Relaxed surfaces of Ba4Nb14O23 (Cmmm)

Miller indices refer to the conventional cell with roughly a = 12.5 Å, b = 20.8 Å, c = 4.1 Å. A slab's termination, or an adsorbate's site, needn't be the most stable one. Unless it was free, the lattice is the bulk crystal's, which may come from another functional.

A (110) slab with H added as an adsorbate (Ba8HNb28O46), relaxed in RPBE with the first 62 atoms held:
83
Lattice="8.3987 0 0 0 12.2999 0 0 0 28.0285" pbc="T T F"
O 2.1 4.654 6.916
O 6.299 4.654 6.916
O 2.1 1.659 7.508
O 6.299 1.659 7.508
Ba 0 6.089 7.752
Ba 4.199 6.089 7.752
Nb 2.1 3.354 8.258
Nb 6.299 3.354 8.258
O 0 3.425 8.509
O 4.199 3.425 8.509
O 2.1 8.03 8.814
O 6.299 8.03 8.814
Ba 0 0.703 8.984
Ba 4.199 0.703 8.984
O 2.1 5.101 9.613
O 6.299 5.101 9.613
Nb 2.1 9.703 9.908
Nb 6.299 9.703 9.908
O 0 9.827 9.893
O 4.199 9.827 9.893
O 2.1 2.205 10.139
O 6.299 2.205 10.139
O 0 6.82 10.534
O 4.199 6.82 10.534
Nb 2.1 6.93 10.599
Nb 6.299 6.93 10.599
O 2.1 11.597 10.908
O 6.299 11.597 10.908
Ba 0 3.994 11.332
Ba 4.199 3.994 11.332
Nb 0 8.627 11.617
Nb 4.199 8.627 11.617
O 0 1.101 11.98
O 4.199 1.101 11.98
Nb 2.1 1.057 12.054
Nb 6.299 1.057 12.054
O 2.1 5.78 12.358
O 6.299 5.78 12.358
O 0 10.492 12.734
Nb 2.1 10.508 12.744
O 4.199 10.492 12.734
Nb 6.299 10.508 12.744
O 2.1 2.898 13.066
O 6.299 2.898 13.066
Nb 2.1 7.627 13.371
Nb 6.299 7.627 13.371
O 0 7.673 13.487
O 4.199 7.673 13.487
Nb 0 0 13.818
Nb 4.199 0 13.818
O 0 4.627 14.148
O 4.199 4.627 14.148
Nb 2.1 4.673 14.265
Nb 6.299 4.673 14.265
O 2.1 9.402 14.57
O 6.299 9.402 14.57
O 0 1.808 14.901
Nb 2.1 1.792 14.892
O 4.199 1.808 14.901
Nb 6.299 1.792 14.892
O 2.1 6.519 15.278
O 6.299 6.519 15.278
O 4.22 11.142 15.61
O 8.378 11.142 15.61
Nb 2.1 11.285 15.633
Nb 6.299 11.354 15.597
Nb 0.003 3.644 16.03
Nb 4.196 3.644 16.03
Ba 0.048 8.249 16.078
Ba 4.152 8.248 16.078
O 2.1 0.68 16.688
O 6.299 0.695 16.693
Nb 6.299 5.251 17.141
O 0.003 5.483 17.076
O 4.196 5.483 17.076
H 2.1 9.964 17.101
Nb 2.1 5.22 17.175
Nb 2.1 2.584 17.74
O 4.202 2.477 17.762
O 8.396 2.477 17.762
Nb 6.299 2.626 17.758
O 2.1 4.231 18.832
O 6.299 4.258 18.824

A (110) slab with H added as an adsorbate (Ba8HNb28O46), relaxed in RPBE with the first 62 atoms held:
83
Lattice="8.3987 0 0 0 12.2999 0 0 0 28.0285" pbc="T T F"
O 2.1 4.201 6.688
O 6.299 4.201 6.688
O 0 2.452 7.776
O 4.199 2.452 7.776
Nb 2.1 2.569 7.796
Nb 6.299 2.569 7.796
Nb 2.1 5.203 8.34
Nb 6.299 5.203 8.34
O 0 5.464 8.441
O 4.199 5.464 8.441
O 2.1 0.663 8.872
O 6.299 0.663 8.872
Nb 0 3.626 9.506
Nb 4.199 3.626 9.506
Ba 0 8.099 9.456
Ba 4.199 8.099 9.456
O 0 11.199 9.873
Nb 2.1 11.243 9.947
O 4.199 11.199 9.873
Nb 6.299 11.243 9.947
O 2.1 6.519 10.251
O 6.299 6.519 10.251
O 0 1.808 10.628
Nb 2.1 1.792 10.637
O 4.199 1.808 10.628
Nb 6.299 1.792 10.637
O 2.1 9.402 10.959
O 6.299 9.402 10.959
Nb 2.1 4.673 11.264
Nb 6.299 4.673 11.264
O 0 4.627 11.381
O 4.199 4.627 11.381
Nb 0 0 11.711
Nb 4.199 0 11.711
O 0 7.673 12.041
O 4.199 7.673 12.041
Nb 2.1 7.627 12.158
Nb 6.299 7.627 12.158
O 2.1 2.898 12.463
O 6.299 2.898 12.463
O 0 10.492 12.794
Nb 2.1 10.508 12.785
O 4.199 10.492 12.794
Nb 6.299 10.508 12.785
O 2.1 5.78 13.171
O 6.299 5.78 13.171
O 0 1.101 13.549
Nb 2.1 1.057 13.474
O 4.199 1.101 13.549
Nb 6.299 1.057 13.474
Nb 0 8.627 13.912
Nb 4.199 8.627 13.912
Ba 0 3.994 14.196
Ba 4.199 3.994 14.196
O 2.1 11.597 14.621
O 6.299 11.597 14.621
Nb 2.1 6.93 14.929
Nb 6.299 6.93 14.929
O 0 6.82 14.995
O 4.199 6.82 14.995
O 2.1 2.205 15.39
O 6.299 2.205 15.39
Nb 6.296 9.603 15.671
Nb 2.096 9.703 15.686
O 4.221 9.807 15.68
O 8.372 9.806 15.68
O 2.122 5.101 15.894
O 6.313 5.102 15.896
Ba 0.013 0.592 16.63
Ba 4.074 0.583 16.639
O 2.101 7.973 16.699
O 6.298 7.97 16.759
O 0.023 3.403 17.006
O 4.217 3.397 17.008
Nb 6.19 3.282 17.247
H 2.09 10.828 17.235
Nb 1.994 3.341 17.261
Ba 4.165 6.047 17.797
Ba 8.329 6.047 17.803
O 6.287 1.601 18.015
O 2.09 1.675 18.051
O 6.283 4.603 18.583
O 2.08 4.658 18.591

A (010) slab with H added as an adsorbate (Ba8HNb28O46), relaxed in r2SCAN with the first 46 atoms held:
83
Lattice="8.3072 0 0 0 12.4712 0 0 0 24.2551" pbc="T T F"
O 0 6.236 6.637
O 4.154 6.236 6.637
O 2.077 4.102 6.716
O 6.23 4.102 6.716
O 2.077 8.369 6.716
O 6.23 8.369 6.716
O 2.077 0 6.81
O 6.23 0 6.81
Nb 2.077 6.236 6.767
Nb 6.23 6.236 6.767
Ba 0 2.204 6.852
Ba 4.154 2.204 6.852
Ba 0 10.268 6.852
Ba 4.154 10.268 6.852
Nb 2.077 0 8.745
Nb 6.23 0 8.745
O 2.077 2.019 8.741
O 6.23 2.019 8.741
Nb 2.077 4.239 8.734
Nb 6.23 4.239 8.734
Nb 0 6.236 8.717
Nb 4.154 6.236 8.717
Nb 2.077 8.232 8.734
Nb 6.23 8.232 8.734
O 2.077 10.452 8.741
O 6.23 10.452 8.741
O 0 0 8.757
O 4.154 0 8.757
O 0 4.104 8.795
O 4.154 4.104 8.795
O 0 8.367 8.795
O 4.154 8.367 8.795
O 2.077 0 10.764
O 6.23 0 10.764
O 2.077 4.117 10.848
O 6.23 4.117 10.848
Nb 2.077 6.236 10.836
Nb 6.23 6.236 10.836
O 2.077 8.354 10.848
O 6.23 8.354 10.848
Ba 0 2.11 10.897
Ba 4.154 2.11 10.897
O 0 6.236 10.861
O 4.154 6.236 10.861
Ba 0 10.361 10.897
Ba 4.154 10.361 10.897
O 4.155 4.154 12.839
O 8.306 4.154 12.839
O 4.155 8.318 12.839
O 8.306 8.318 12.839
O 0.003 0 12.896
O 4.151 0 12.896
O 6.23 2.098 13.001
Nb 2.077 4.287 12.984
Nb 6.23 4.281 12.974
Nb 0.001 6.236 13.015
Nb 4.153 6.236 13.015
Nb 2.077 8.185 12.984
Nb 6.23 8.19 12.974
O 6.23 10.373 13.001
Nb 2.077 0 13.061
Nb 6.23 0 13.053
O 2.077 2.097 13.054
O 2.077 10.374 13.054
Nb 4.169 0 14.929
Nb 8.291 0 14.929
Nb 2.077 1.956 15.045
Nb 6.23 1.995 14.994
O 2.077 4.113 14.988
O 6.23 4.147 15.003
Nb 2.077 6.236 14.97
Nb 6.23 6.236 14.972
O 6.23 8.324 15.003
O 2.077 8.359 14.988
Nb 2.077 10.515 15.045
Nb 6.23 10.476 14.994
O 0.002 6.236 15.064
O 4.151 6.236 15.064
O 4.175 1.986 15.438
O 8.286 1.986 15.438
O 4.175 10.486 15.438
O 8.286 10.486 15.438
H 2.077 0 15.741

A (010) slab with OH added as an adsorbate (Ba8HNb28O47), relaxed in r2SCAN with the first 46 atoms held:
84
Lattice="8.3072 0 0 0 12.4712 0 0 0 24.2551" pbc="T T F"
O 0 6.236 6.637
O 4.154 6.236 6.637
O 2.077 4.102 6.716
O 6.23 4.102 6.716
O 2.077 8.369 6.716
O 6.23 8.369 6.716
O 2.077 0 6.81
O 6.23 0 6.81
Nb 2.077 6.236 6.767
Nb 6.23 6.236 6.767
Ba 0 2.204 6.852
Ba 4.154 2.204 6.852
Ba 0 10.268 6.852
Ba 4.154 10.268 6.852
Nb 2.077 0 8.745
Nb 6.23 0 8.745
O 2.077 2.019 8.741
O 6.23 2.019 8.741
Nb 2.077 4.239 8.734
Nb 6.23 4.239 8.734
Nb 0 6.236 8.717
Nb 4.154 6.236 8.717
Nb 2.077 8.232 8.734
Nb 6.23 8.232 8.734
O 2.077 10.452 8.741
O 6.23 10.452 8.741
O 0 0 8.757
O 4.154 0 8.757
O 0 4.104 8.795
O 4.154 4.104 8.795
O 0 8.367 8.795
O 4.154 8.367 8.795
O 2.077 0 10.764
O 6.23 0 10.764
O 2.077 4.117 10.848
O 6.23 4.117 10.848
Nb 2.077 6.236 10.836
Nb 6.23 6.236 10.836
O 2.077 8.354 10.848
O 6.23 8.354 10.848
Ba 0 2.11 10.897
Ba 4.154 2.11 10.897
O 0 6.236 10.861
O 4.154 6.236 10.861
Ba 0 10.361 10.897
Ba 4.154 10.361 10.897
O 0.001 4.153 12.839
O 4.153 4.154 12.839
O 0.001 8.318 12.839
O 4.153 8.318 12.839
O 0.004 0 12.889
O 4.149 0 12.89
O 6.229 2.103 13.046
Nb 2.077 4.292 12.971
Nb 6.23 4.286 12.983
Nb 4.157 6.236 13.013
Nb 8.304 6.235 13.012
Nb 2.077 8.179 12.971
Nb 6.23 8.185 12.983
O 6.23 10.368 13.047
Nb 2.076 0 13.072
Nb 6.23 0 13.064
O 2.076 2.11 13.081
O 2.076 10.361 13.081
Nb 4.165 0 14.924
Nb 8.294 0 14.924
Nb 6.23 1.966 15.038
O 2.077 4.095 14.988
O 6.23 4.118 15.001
Nb 2.077 6.235 14.963
Nb 6.23 6.236 14.973
O 2.076 8.376 14.988
O 6.23 8.353 15.001
Nb 6.229 10.506 15.038
Nb 2.076 1.983 15.055
O 0.005 6.235 15.069
O 4.149 6.235 15.069
Nb 2.077 10.488 15.056
O 0.004 1.952 15.505
O 4.15 1.951 15.505
O 0.003 10.521 15.506
O 4.149 10.519 15.505
O 2.082 0.001 16.327
H 2.088 0.001 17.293

A (010) slab with OH added as an adsorbate (Ba8HNb28O47), relaxed in r2SCAN with the first 46 atoms held:
84
Lattice="8.3072 0 0 0 12.4712 0 0 0 24.2551" pbc="T T F"
O 0 6.236 6.637
O 4.154 6.236 6.637
O 2.077 4.102 6.716
O 6.23 4.102 6.716
O 2.077 8.369 6.716
O 6.23 8.369 6.716
O 2.077 0 6.81
O 6.23 0 6.81
Nb 2.077 6.236 6.767
Nb 6.23 6.236 6.767
Ba 0 2.204 6.852
Ba 4.154 2.204 6.852
Ba 0 10.268 6.852
Ba 4.154 10.268 6.852
Nb 2.077 0 8.745
Nb 6.23 0 8.745
O 2.077 2.019 8.741
O 6.23 2.019 8.741
Nb 2.077 4.239 8.734
Nb 6.23 4.239 8.734
Nb 0 6.236 8.717
Nb 4.154 6.236 8.717
Nb 2.077 8.232 8.734
Nb 6.23 8.232 8.734
O 2.077 10.452 8.741
O 6.23 10.452 8.741
O 0 0 8.757
O 4.154 0 8.757
O 0 4.104 8.795
O 4.154 4.104 8.795
O 0 8.367 8.795
O 4.154 8.367 8.795
O 2.077 0 10.764
O 6.23 0 10.764
O 2.077 4.117 10.848
O 6.23 4.117 10.848
Nb 2.077 6.236 10.836
Nb 6.23 6.236 10.836
O 2.077 8.354 10.848
O 6.23 8.354 10.848
Ba 0 2.11 10.897
Ba 4.154 2.11 10.897
O 0 6.236 10.861
O 4.154 6.236 10.861
Ba 0 10.361 10.897
Ba 4.154 10.361 10.897
O 4.147 8.329 12.829
O 8.306 8.329 12.83
O 4.149 0.02 12.858
O 2.067 2.082 12.893
O 0.004 4.166 12.857
O 4.153 4.158 12.858
O 8.305 12.467 12.947
O 6.263 2.112 13.006
Nb 2.075 4.268 12.968
Nb 6.231 4.294 12.977
Nb 4.158 6.247 13.012
Nb 8.303 6.252 13.018
Nb 2.074 8.216 12.971
Nb 6.227 8.201 12.963
O 6.2 10.386 12.975
Nb 6.235 0.012 13.06
O 2.055 10.373 13.084
Nb 2.074 12.45 13.072
Nb 4.157 0.059 14.887
Nb 2.071 2.148 14.872
Nb 0.026 0 15
Nb 6.275 2.01 14.995
O 6.251 4.172 15.001
O 2.101 4.269 15.039
Nb 2.081 6.316 14.974
Nb 6.23 6.27 14.965
O 2.106 8.402 15.013
O 6.184 8.359 14.988
Nb 6.205 10.491 14.969
O 0.001 6.29 15.065
O 4.157 6.277 15.057
Nb 2.086 10.504 15.123
O 8.185 10.436 15.223
O 0.079 2.044 15.391
O 4.175 2.026 15.369
O 4.136 10.554 15.478
O 1.33 11.681 16.701
H 1.942 12.285 17.133

A (110) slab (Ba4Nb14O23), relaxed in r2SCAN with the first 21 atoms held:
41
Lattice="4.1536 0 0 0 12.1407 0 0 0 27.8792" pbc="T T F"
O 2.077 4.438 6.949
O 2.077 1.482 7.689
Ba 0 5.909 7.756
Nb 2.077 3.213 8.329
O 0 3.279 8.572
O 2.077 7.815 8.71
Ba 0 0.535 9.078
O 2.077 4.978 9.578
Nb 2.077 9.45 9.783
O 0 9.665 9.756
O 2.077 2.188 10.271
O 0 6.708 10.471
Nb 2.077 6.822 10.54
O 2.077 11.449 10.84
Ba 0 3.941 11.274
Nb 0 8.505 11.547
O 0 1.093 11.897
Nb 2.077 1.045 11.977
O 2.077 5.687 12.28
O 0 10.35 12.651
Nb 2.077 10.371 12.664
O 2.077 2.852 13.042
Nb 2.077 7.506 13.277
O 0 7.555 13.393
Nb 0 12.126 13.746
O 0 4.585 14.089
Nb 2.077 4.617 14.197
O 2.077 9.259 14.493
Nb 2.077 1.746 14.825
O 0 1.78 14.807
O 2.077 6.447 15.211
O 0 10.969 15.529
Nb 2.077 11.171 15.511
Nb 0 3.596 15.934
Ba 0 8.065 15.931
O 2.077 0.661 16.609
O 0 5.427 16.972
Nb 2.077 5.181 17.06
Nb 2.077 2.578 17.648
O 0 2.435 17.652
O 2.077 4.189 18.721

A (110) slab (Ba4Nb14O23), relaxed in r2SCAN with the first 22 atoms held:
41
Lattice="4.1536 0 0 0 12.1407 0 0 0 27.8792" pbc="T T F"
O 2.077 4.217 6.69
O 0 2.461 7.756
Nb 2.077 2.606 7.762
Nb 2.077 5.204 8.354
O 0 5.449 8.446
O 2.077 0.694 8.805
Ba 0 8.091 9.448
Nb 0 3.614 9.478
O 0 10.988 9.862
Nb 2.077 11.192 9.882
O 2.077 6.453 10.213
O 0 1.791 10.584
Nb 2.077 1.77 10.597
O 2.077 9.272 10.904
Nb 2.077 4.617 11.214
O 0 4.576 11.341
Nb 0 0 11.656
O 0 7.565 11.971
Nb 2.077 7.524 12.098
O 2.077 2.868 12.408
O 0 10.35 12.728
Nb 2.077 10.371 12.715
O 2.077 5.723 13.064
Nb 2.077 1.055 13.431
O 0 1.079 13.479
Nb 0 8.537 13.841
Ba 0 3.937 14.134
O 2.077 11.436 14.545
Nb 2.077 6.812 14.849
O 0 6.721 14.88
O 2.077 2.192 15.13
Nb 2.077 9.438 15.605
O 0 9.663 15.643
O 2.077 4.963 15.798
Ba 0 0.519 16.318
O 2.077 7.794 16.68
O 0 3.275 16.827
Nb 2.077 3.208 17.067
Ba 0 5.914 17.631
O 2.077 1.476 17.706
O 2.077 4.446 18.437

A (110) slab with H added as an adsorbate (Ba8HNb28O46), relaxed in r2SCAN with the first 42 atoms held:
83
Lattice="8.3072 0 0 0 12.1407 0 0 0 27.8792" pbc="T T F"
O 2.077 4.438 6.949
O 6.23 4.438 6.949
O 2.077 1.482 7.689
O 6.23 1.482 7.689
Ba 0 5.909 7.756
Ba 4.154 5.909 7.756
Nb 2.077 3.213 8.329
Nb 6.23 3.213 8.329
O 0 3.279 8.572
O 4.154 3.279 8.572
O 2.077 7.815 8.71
O 6.23 7.815 8.71
Ba 0 0.535 9.078
Ba 4.154 0.535 9.078
O 2.077 4.978 9.578
O 6.23 4.978 9.578
Nb 2.077 9.45 9.783
Nb 6.23 9.45 9.783
O 0 9.665 9.756
O 4.154 9.665 9.756
O 2.077 2.188 10.271
O 6.23 2.188 10.271
O 0 6.708 10.471
O 4.154 6.708 10.471
Nb 2.077 6.822 10.54
Nb 6.23 6.822 10.54
O 2.077 11.449 10.84
O 6.23 11.449 10.84
Ba 0 3.941 11.274
Ba 4.154 3.941 11.274
Nb 0 8.505 11.547
Nb 4.154 8.505 11.547
O 0 1.093 11.897
O 4.154 1.093 11.897
Nb 2.077 1.045 11.977
Nb 6.23 1.045 11.977
O 2.077 5.687 12.28
O 6.23 5.687 12.28
O 0 10.35 12.651
O 4.154 10.35 12.651
Nb 2.077 10.371 12.664
Nb 6.23 10.371 12.664
O 2.077 2.864 13.029
O 6.23 2.857 13.039
Nb 2.077 7.498 13.276
Nb 6.23 7.506 13.299
O 0 7.556 13.398
O 4.154 7.556 13.398
Nb 0.003 12.13 13.75
Nb 4.151 12.13 13.75
O 4.155 4.592 14.097
O 8.306 4.592 14.097
Nb 2.077 4.622 14.195
Nb 6.23 4.633 14.194
O 2.077 9.255 14.45
O 6.23 9.259 14.508
O 0.001 1.787 14.804
Nb 2.077 1.787 14.821
O 4.153 1.787 14.804
Nb 6.23 1.762 14.828
O 2.077 6.44 15.216
O 6.23 6.444 15.224
O 4.171 10.964 15.51
O 8.29 10.964 15.51
Nb 2.077 11.116 15.526
Nb 6.23 11.181 15.493
Nb 0.004 3.596 15.942
Nb 4.149 3.596 15.942
Ba 0.049 8.114 15.969
Ba 4.105 8.114 15.969
O 2.077 0.653 16.585
O 6.23 0.666 16.602
O 0.002 5.416 16.988
O 4.151 5.416 16.988
H 2.077 9.794 16.969
Nb 2.077 5.147 17.091
Nb 6.23 5.171 17.07
Nb 2.077 2.529 17.637
O 4.157 2.421 17.654
O 8.304 2.421 17.654
Nb 6.23 2.566 17.653
O 2.077 4.158 18.729
O 6.23 4.183 18.726

A (110) slab with H added as an adsorbate (Ba8HNb28O46), relaxed in r2SCAN with the first 42 atoms held:
83
Lattice="8.3072 0 0 0 12.1407 0 0 0 27.8792" pbc="T T F"
O 2.077 4.438 6.949
O 6.23 4.438 6.949
O 2.077 1.482 7.689
O 6.23 1.482 7.689
Ba 0 5.909 7.756
Ba 4.154 5.909 7.756
Nb 2.077 3.213 8.329
Nb 6.23 3.213 8.329
O 0 3.279 8.572
O 4.154 3.279 8.572
O 2.077 7.815 8.71
O 6.23 7.815 8.71
Ba 0 0.535 9.078
Ba 4.154 0.535 9.078
O 2.077 4.978 9.578
O 6.23 4.978 9.578
Nb 2.077 9.45 9.783
Nb 6.23 9.45 9.783
O 0 9.665 9.756
O 4.154 9.665 9.756
O 2.077 2.188 10.271
O 6.23 2.188 10.271
O 0 6.708 10.471
O 4.154 6.708 10.471
Nb 2.077 6.822 10.54
Nb 6.23 6.822 10.54
O 2.077 11.449 10.84
O 6.23 11.449 10.84
Ba 0 3.941 11.274
Ba 4.154 3.941 11.274
Nb 0 8.505 11.547
Nb 4.154 8.505 11.547
O 0 1.093 11.897
O 4.154 1.093 11.897
Nb 2.077 1.045 11.977
Nb 6.23 1.045 11.977
O 2.077 5.687 12.28
O 6.23 5.687 12.28
O 0 10.35 12.651
O 4.154 10.35 12.651
Nb 2.077 10.371 12.664
Nb 6.23 10.371 12.664
O 2.077 2.842 13.035
O 6.23 2.854 13.042
Nb 2.077 7.515 13.27
Nb 6.23 7.511 13.294
O 0 7.557 13.396
O 4.153 7.557 13.396
Nb 0.001 12.126 13.748
Nb 4.153 12.126 13.748
O 4.157 4.577 14.082
O 8.304 4.576 14.082
Nb 2.077 4.609 14.183
Nb 6.23 4.625 14.184
O 2.077 9.26 14.501
O 6.231 9.265 14.501
O 0.001 1.781 14.806
Nb 2.077 1.754 14.833
O 4.153 1.782 14.807
Nb 6.23 1.751 14.831
O 2.077 6.43 15.148
O 6.23 6.441 15.207
O 0.001 10.972 15.531
O 4.152 10.972 15.531
Nb 2.077 11.187 15.493
Nb 6.23 11.173 15.488
Nb 0.013 3.599 15.94
Nb 4.14 3.599 15.941
Ba 0.042 8.038 15.994
Ba 4.111 8.038 15.994
O 2.077 0.658 16.606
O 6.23 0.659 16.603
O 4.171 5.427 16.941
O 8.289 5.427 16.941
Nb 2.077 5.264 17.007
Nb 6.23 5.163 17.062
Nb 6.23 2.568 17.649
O 0 2.438 17.656
O 4.153 2.439 17.656
Nb 2.076 2.595 17.68
H 2.077 7.143 17.651
O 2.076 4.204 18.681
O 6.231 4.185 18.721

A (110) slab with OH added as an adsorbate (Ba8HNb28O47), relaxed in r2SCAN with the first 42 atoms held:
84
Lattice="8.3072 0 0 0 12.1407 0 0 0 27.8792" pbc="T T F"
O 2.077 4.438 6.949
O 6.23 4.438 6.949
O 2.077 1.482 7.689
O 6.23 1.482 7.689
Ba 0 5.909 7.756
Ba 4.154 5.909 7.756
Nb 2.077 3.213 8.329
Nb 6.23 3.213 8.329
O 0 3.279 8.572
O 4.154 3.279 8.572
O 2.077 7.815 8.71
O 6.23 7.815 8.71
Ba 0 0.535 9.078
Ba 4.154 0.535 9.078
O 2.077 4.978 9.578
O 6.23 4.978 9.578
Nb 2.077 9.45 9.783
Nb 6.23 9.45 9.783
O 0 9.665 9.756
O 4.154 9.665 9.756
O 2.077 2.188 10.271
O 6.23 2.188 10.271
O 0 6.708 10.471
O 4.154 6.708 10.471
Nb 2.077 6.822 10.54
Nb 6.23 6.822 10.54
O 2.077 11.449 10.84
O 6.23 11.449 10.84
Ba 0 3.941 11.274
Ba 4.154 3.941 11.274
Nb 0 8.505 11.547
Nb 4.154 8.505 11.547
O 0 1.093 11.897
O 4.154 1.093 11.897
Nb 2.077 1.045 11.977
Nb 6.23 1.045 11.977
O 2.077 5.687 12.28
O 6.23 5.687 12.28
O 0 10.35 12.651
O 4.154 10.35 12.651
Nb 2.077 10.371 12.664
Nb 6.23 10.371 12.664
O 2.076 2.855 13.036
O 6.23 2.853 13.04
Nb 2.077 7.499 13.276
Nb 6.23 7.508 13.303
O 0 7.558 13.398
O 4.153 7.558 13.398
Nb 0.003 12.13 13.747
Nb 4.15 12.13 13.747
O 4.153 4.584 14.096
O 8.306 4.584 14.096
Nb 2.076 4.618 14.195
Nb 6.23 4.628 14.194
O 2.076 9.257 14.456
O 6.23 9.264 14.505
O 0 1.782 14.808
Nb 2.076 1.773 14.831
O 4.152 1.782 14.808
Nb 6.23 1.76 14.83
O 2.076 6.431 15.215
O 6.23 6.437 15.22
O 4.166 10.974 15.509
O 8.294 10.975 15.508
Nb 2.076 11.118 15.507
Nb 6.23 11.182 15.488
Nb 0.003 3.591 15.943
Nb 4.149 3.591 15.943
Ba 0.059 8.118 15.992
Ba 4.094 8.118 15.991
O 2.076 0.637 16.598
O 6.229 0.662 16.605
O 0.001 5.41 16.985
O 4.15 5.41 16.985
Nb 2.076 5.146 17.077
Nb 6.229 5.171 17.058
O 2.077 9.599 17.137
Nb 2.073 2.532 17.644
O 4.155 2.417 17.657
O 8.303 2.417 17.658
Nb 6.227 2.566 17.656
H 2.079 10.023 18
O 2.075 4.159 18.725
O 6.229 4.183 18.723

A (110) slab with OH added as an adsorbate (Ba8HNb28O47), relaxed in r2SCAN with the first 42 atoms held:
84
Lattice="8.3072 0 0 0 12.1407 0 0 0 27.8792" pbc="T T F"
O 2.077 4.438 6.949
O 6.23 4.438 6.949
O 2.077 1.482 7.689
O 6.23 1.482 7.689
Ba 0 5.909 7.756
Ba 4.154 5.909 7.756
Nb 2.077 3.213 8.329
Nb 6.23 3.213 8.329
O 0 3.279 8.572
O 4.154 3.279 8.572
O 2.077 7.815 8.71
O 6.23 7.815 8.71
Ba 0 0.535 9.078
Ba 4.154 0.535 9.078
O 2.077 4.978 9.578
O 6.23 4.978 9.578
Nb 2.077 9.45 9.783
Nb 6.23 9.45 9.783
O 0 9.665 9.756
O 4.154 9.665 9.756
O 2.077 2.188 10.271
O 6.23 2.188 10.271
O 0 6.708 10.471
O 4.154 6.708 10.471
Nb 2.077 6.822 10.54
Nb 6.23 6.822 10.54
O 2.077 11.449 10.84
O 6.23 11.449 10.84
Ba 0 3.941 11.274
Ba 4.154 3.941 11.274
Nb 0 8.505 11.547
Nb 4.154 8.505 11.547
O 0 1.093 11.897
O 4.154 1.093 11.897
Nb 2.077 1.045 11.977
Nb 6.23 1.045 11.977
O 2.077 5.687 12.28
O 6.23 5.687 12.28
O 0 10.35 12.651
O 4.154 10.35 12.651
Nb 2.077 10.371 12.664
Nb 6.23 10.371 12.664
O 6.23 2.841 13.033
O 2.077 2.851 13.04
Nb 2.077 7.512 13.3
Nb 6.23 7.517 13.272
O -0.001 7.557 13.396
O 4.154 7.557 13.396
Nb 4.155 12.126 13.748
Nb 8.306 12.126 13.748
O 0.003 4.573 14.079
O 4.151 4.573 14.079
Nb 2.077 4.627 14.182
Nb 6.23 4.608 14.18
O 2.077 9.268 14.499
O 6.23 9.265 14.502
O -0.001 1.78 14.805
Nb 2.077 1.752 14.831
O 4.154 1.78 14.805
Nb 6.23 1.754 14.833
O 2.077 6.436 15.206
O 6.23 6.43 15.153
O 4.155 10.976 15.532
O 8.306 10.976 15.532
Nb 2.077 11.171 15.487
Nb 6.23 11.19 15.489
Nb 4.164 3.594 15.936
Nb 8.297 3.594 15.936
Ba 4.208 8.052 16.016
Ba 8.253 8.052 16.016
O 2.077 0.659 16.603
O 6.231 0.664 16.604
O 0.016 5.415 16.94
O 4.137 5.415 16.94
Nb 6.23 5.252 16.994
Nb 2.077 5.159 17.052
Nb 2.077 2.567 17.649
O 4.156 2.442 17.659
O 8.305 2.443 17.659
Nb 6.23 2.611 17.68
O 6.23 7.383 17.718
O 2.077 4.186 18.718
O 6.23 4.229 18.689
H 6.231 7.413 18.68
